Relaxed structures from a DFT study of the aqueous cleavage of the Si-O bond of SiF3-OSi(OH)F2 (a cluster model of SiO2) by HF with H3O⁺; 3 further explicit waters, its parts already together

They can include metastable forms and fragments. Learned potentials proposed many of the starting structures.

The reactants' complex (6 F, 11 H, 6 O and 2 Si atoms, charge +1, singlet), relaxed in B3LYP-D4 in a continuum of water:
25
pbc="F F F"
O 0.217 -1.969 0.525
Si -0.198 -0.998 1.724
F 0.196 -1.67 3.106
F -1.772 -0.751 1.765
O 0.517 0.44 1.651
Si 1.178 1.878 1.712
F 0.491 2.903 0.729
F 1.027 2.482 3.168
F 2.725 1.828 1.402
F 1.581 1.025 -1.241
O -0.933 0.693 -1.745
O -2.464 1.678 0.026
O 2.563 -1.09 -0.756
O -1.221 -1.922 -1.679
H -0.338 -2.03 -0.31
H 2.807 -1.582 -1.558
H -0.851 -2.4 -2.44
H -1.524 1.1 -0.996
H -1.081 -0.305 -1.766
H -2.13 2.511 0.396
H -2.565 1.083 0.787
H 2.032 0.091 -1.058
H 0.035 0.848 -1.53
H 1.847 -1.606 -0.323
H -2.137 -2.236 -1.588

The products' complex (6 F, 11 H, 6 O and 2 Si atoms, charge +1, singlet), relaxed in B3LYP-D4 in a continuum of water:
25
pbc="F F F"
O 1.317 -2.258 -1.38
Si -0.165 -2.281 -2.039
F -0.09 -2.32 -3.627
F -0.927 -3.614 -1.619
O -0.958 -0.948 -1.629
Si -0.81 0.034 2.539
F -1.841 -1.127 3.018
F -0.498 0.456 4.125
F -1.16 -0.351 0.92
F -1.426 1.542 2.258
O 0.803 -0.266 2.225
O 0.42 1.541 -1.433
O -0.987 2.996 0.06
O 1.987 -0.056 -0.017
H 1.942 -2.999 -1.445
H 1.854 -0.918 -0.505
H 1.408 -0.14 2.974
H -1.102 -0.736 -0.675
H 0.821 2.025 -2.175
H -0.129 0.828 -1.824
H 1.477 0.637 -0.544
H -0.414 2.393 -0.586
H -1.82 3.239 -0.388
H 1.515 -0.149 0.897
H -1.218 2.473 0.871

An intermediate (6 F, 11 H, 6 O and 2 Si atoms, charge +1, singlet), relaxed in B3LYP-D4 in a continuum of water:
25
pbc="F F F"
O 0.088 1.835 0.083
Si 1.321 1.665 -0.949
F 2.35 2.85 -0.676
F 0.796 1.88 -2.439
O 2.123 0.295 -0.796
Si 2.063 -1.337 -1.072
F 1.404 -2.329 0.054
F 2.563 -1.935 -2.496
F 3.57 -1.571 -0.405
F 0.479 -1.185 -1.763
O -0.708 -1.6 1.749
O -0.063 0.764 2.435
O -1.811 -1.084 -0.563
O -2.413 1.444 -0.633
H -0.867 1.782 -0.223
H -0.965 -1.143 -1.096
H -1.117 -2.179 2.415
H 0.047 1.239 1.541
H 0.078 -2.071 1.406
H -0.303 -0.22 2.229
H 0.795 0.785 2.901
H -2.117 -0.113 -0.595
H -1.531 -1.293 0.387
H -2.701 1.774 -1.501
H -3.081 1.747 0.005

An intermediate (6 F, 11 H, 6 O and 2 Si atoms, charge +1, singlet), relaxed in B3LYP-D4 in a continuum of water:
25
pbc="F F F"
O 1.924 -0.015 1.524
Si 0.722 -1.062 1.744
F 0.277 -1.153 3.26
F 1.166 -2.532 1.331
O -0.542 -0.665 0.788
Si -1.922 0.771 1.128
F -2.485 -0.169 2.365
F -2.812 -0.03 -0.018
F -2.991 2.005 1.338
F -0.712 1.427 2.059
O 1.253 -0.213 -2.484
O 1.475 1.559 -0.68
O -1.129 1.679 -0.306
O -0.631 -1.741 -1.54
H 2.77 -0.068 1.999
H -0.438 -2.695 -1.561
H -0.638 -1.14 -0.115
H 0.525 -0.846 -2.157
H 2.078 -0.725 -2.581
H 1.402 0.519 -1.764
H 1.987 2.361 -0.876
H -1.517 1.499 -1.179
H -0.13 1.706 -0.418
H -1.486 -1.629 -1.992
H 1.854 1.155 0.135

An intermediate (6 F, 11 H, 6 O and 2 Si atoms, charge +1, singlet), relaxed in B3LYP-D4 in a continuum of water:
25
pbc="F F F"
O 0.551 -2.792 -0.227
Si -0.542 -1.983 -1.118
F 0.012 -1.821 -2.61
F -1.853 -2.883 -1.299
O -0.834 -0.611 -0.407
Si -1.508 0.943 -0.629
F -0.011 1.651 -1.099
F -3.054 0.56 -0.147
F -1.122 1.387 0.987
F -1.892 0.711 -2.24
O 2.012 -1.054 1.24
O -2.17 2.766 -0.796
O 0.125 -0.069 2.64
O 2.308 0.739 -0.554
H 0.867 -3.675 -0.479
H -0.385 0.514 1.987
H 2.234 0.025 0.192
H 1.616 -1.836 0.776
H 2.817 -1.357 1.694
H -1.699 3.338 -1.427
H -3.119 2.847 -0.997
H 0.457 0.497 3.363
H 0.932 -0.475 2.137
H 2.867 1.472 -0.233
H 1.39 1.107 -0.755

An intermediate (6 F, 11 H, 6 O and 2 Si atoms, charge +1, singlet), relaxed in B3LYP-D4 in a continuum of water:
25
pbc="F F F"
O 0.877 2.316 0.46
Si 0.903 1.554 -0.928
F -0.403 1.785 -1.808
F 2.113 2.121 -1.785
O 1.039 -0.093 -0.85
Si 2.336 -1.147 0.061
F 1.115 -1.652 0.999
F 2.546 -1.919 -1.329
F 3.459 -2.018 0.871
F 3.062 0.26 0.362
O -2.632 -0.346 -0.558
O -0.616 -1.406 -2.159
O -0.801 1.802 2.443
O -1.394 -0.585 1.586
H 0.239 2.139 1.207
H 0.344 -0.67 -1.428
H -2.06 -0.755 -1.245
H -1.937 -0.485 0.674
H -3.458 -0.856 -0.557
H -0.503 -2.367 -2.055
H -0.558 -1.231 -3.115
H -1.559 2.41 2.5
H -0.386 1.815 3.323
H -1.191 0.34 1.95
H -0.534 -1.011 1.382
